Relaxed surfaces of SrSeO4 (I41/a)

Miller indices refer to the conventional cell with roughly a = 5.2 Å, c = 12.2 Å. A slab's termination, or an adsorbate's site, needn't be the most stable one. Unless it was free, the lattice is the bulk crystal's, which may come from another functional.

A (001) slab (16 O, 4 Se and 4 Sr atoms), relaxed in r2SCAN:
24
Lattice="5.2371 0 0 0 5.2371 0 0 0 26.3451" pbc="T T F"
O 1.439 0.608 7.703
O 3.798 2.01 7.703
Se 2.619 1.309 8.597
Sr 0 3.928 8.66
O 3.295 0.099 9.515
O 1.942 2.52 9.515
O 0.619 0.072 10.755
O 4.618 2.547 10.755
Sr 2.619 3.928 11.647
Se 0 1.309 11.651
O 4.005 0.698 12.556
O 1.232 1.92 12.556
O 4.005 3.317 13.789
O 1.232 4.539 13.789
Sr 2.619 1.309 14.698
Se 0 3.928 14.694
O 0.619 2.691 15.591
O 4.618 5.165 15.591
O 3.295 2.717 16.83
O 1.942 5.138 16.83
Sr 0 1.309 17.685
Se 2.619 3.928 17.748
O 1.439 3.227 18.642
O 3.798 4.629 18.642

A (112) slab (32 O, 8 Se and 8 Sr atoms), relaxed in r2SCAN:
48
Lattice="7.1271 0 0 0 7.4064 0 0 0 28.0574" pbc="T T F"
O 1.547 0.519 7.62
O 4.871 0.267 8.366
O 6.726 5.703 8.642
Se 1.711 1.023 9.13
O 4.223 5.095 9.086
O 2.711 2.363 9.234
Se 5.325 6.348 9.197
Sr 5.183 2.636 9.352
Sr 1.724 4.8 9.483
O 0.283 1.566 9.807
O 2.235 7.199 10.128
O 5.425 6.797 10.8
O 6.825 4.078 10.937
O 2.895 4.109 11.645
O 4.816 2.287 11.815
Sr 7.007 0.925 12.344
O 2.365 1.511 12.362
Sr 3.441 6.542 12.418
Se 3.391 2.784 12.485
Se 6.952 4.604 12.49
O 0.845 5.903 12.467
O 5.519 5.082 13.148
O 0.384 3.335 13.379
O 4.972 0.51 13.987
O 3.51 3.194 14.07
O 0.971 0.368 14.679
O 2.962 6.027 14.909
Se 5.09 0.92 15.573
Sr 5.04 4.568 15.64
O 0.509 5.207 15.59
Se 1.53 6.506 15.568
O 6.117 2.192 15.696
Sr 1.474 2.779 15.713
O 3.665 1.416 16.242
O 5.586 7 16.412
O 1.657 7.032 17.12
O 3.057 4.312 17.257
O 6.246 3.91 17.929
O 1.071 2.138 18.25
Sr 6.757 6.309 18.575
Sr 3.298 1.067 18.706
O 5.77 1.34 18.823
Se 6.77 2.68 18.927
Se 3.156 4.761 18.86
O 4.258 6.014 18.972
O 1.755 5.407 19.415
O 3.611 3.437 19.692
O 6.935 3.184 20.437

A (101) slab (24 O, 6 Se and 6 Sr atoms), relaxed in r2SCAN:
36
Lattice="5.2371 0 0 -2.6186 6.6286 0 0 0 28.6307" pbc="T T F"
O -0.356 2.07 7.728
O -1.723 4.371 7.924
Sr 1.271 0.165 8.019
O 0.897 5.704 8.575
Se 3.912 2.981 8.688
O 2.529 2.103 8.988
O 0.016 0.322 10.097
Se 1.349 5.915 10.13
O -0.642 3.318 10.161
O 1.903 4.577 10.911
O 0.064 6.5 10.982
Sr 1.328 2.126 11.304
Sr -1.301 4.902 12.496
O -0.056 0.478 12.845
O 3.357 2.408 12.917
O 0.722 3.536 13.409
Se 3.935 1.09 13.722
O 2.682 0.036 13.904
O 2.555 4.946 14.726
Se 1.303 3.892 14.909
O 4.515 1.446 15.221
O 1.88 2.573 15.714
O 0.056 4.504 15.786
Sr 1.301 0.08 16.134
Sr 3.909 2.855 17.326
O 2.555 5.11 17.649
O 3.334 0.404 17.72
O 0.642 1.663 18.47
O -0.016 4.66 18.534
Se 1.27 5.695 18.501
O 2.708 2.879 19.643
Se 1.325 2 19.943
O 1.721 5.906 20.056
Sr -1.271 4.816 20.612
O 1.723 0.611 20.707
O 0.356 2.912 20.903

A (114) slab (40 O, 10 Se and 10 Sr atoms), relaxed in r2SCAN:
60
Lattice="7.4064 0 0 3.7032 9.5883 0 0 0 29.0355" pbc="T T F"
O 7.64 8.388 7.878
Se 6.728 8.259 9.226
O 3.505 1.977 9.314
Sr 10.049 8.456 9.259
O 5.326 9.184 9.254
O 6.282 6.714 9.522
O 6.12 1.318 9.813
O 2.972 6.114 10.02
O 5.267 3.786 10.229
Se 4.79 2.23 10.289
Sr 1.214 1.907 10.388
O 7.795 8.759 10.407
O 2.161 3.976 11.5
Se 2.617 5.569 11.516
Sr 6.323 5.469 11.666
O 10.762 8.71 11.718
O 4.321 1.777 11.826
O 8.735 6.422 12.09
O 7.039 3.017 12.33
O 5.898 7.881 12.375
O 3.912 5.671 12.539
O 1.484 0.808 12.623
Se 4.633 8.844 12.754
Sr 8.315 8.917 12.784
Sr 2.849 2.752 13.826
Se 6.555 2.655 13.858
O 6.078 1.089 14.037
O 5.255 3.617 14.212
O 6.958 5.833 14.202
O 4.127 8.426 14.26
O 3.279 0.315 14.775
O 7.855 2.908 14.833
O 2.152 5.124 14.824
O 8.735 7.652 14.998
Sr 4.557 5.989 15.21
Se 8.258 6.086 15.178
Sr 10.201 9.413 16.252
Se 6.477 9.486 16.281
O 5.923 7.933 16.412
O 3.494 3.07 16.497
O 1.508 0.861 16.661
O 7.774 5.724 16.705
O 6.078 2.319 16.946
O 3.085 6.965 17.21
O 4.051 0.031 17.318
Sr 8.49 3.272 17.37
Se 4.79 3.172 17.519
O 5.245 4.765 17.536
Sr 6.193 6.834 18.648
O 10.721 9.57 18.628
Se 2.617 6.511 18.746
O 2.139 4.956 18.807
O 4.435 2.627 19.016
O 8.693 7.424 19.222
O 1.124 2.027 19.514
O 3.902 6.764 19.721
Sr 4.764 0.286 19.777
Se 0.679 0.483 19.809
O 5.783 9.146 19.782
O 7.172 0.354 21.158
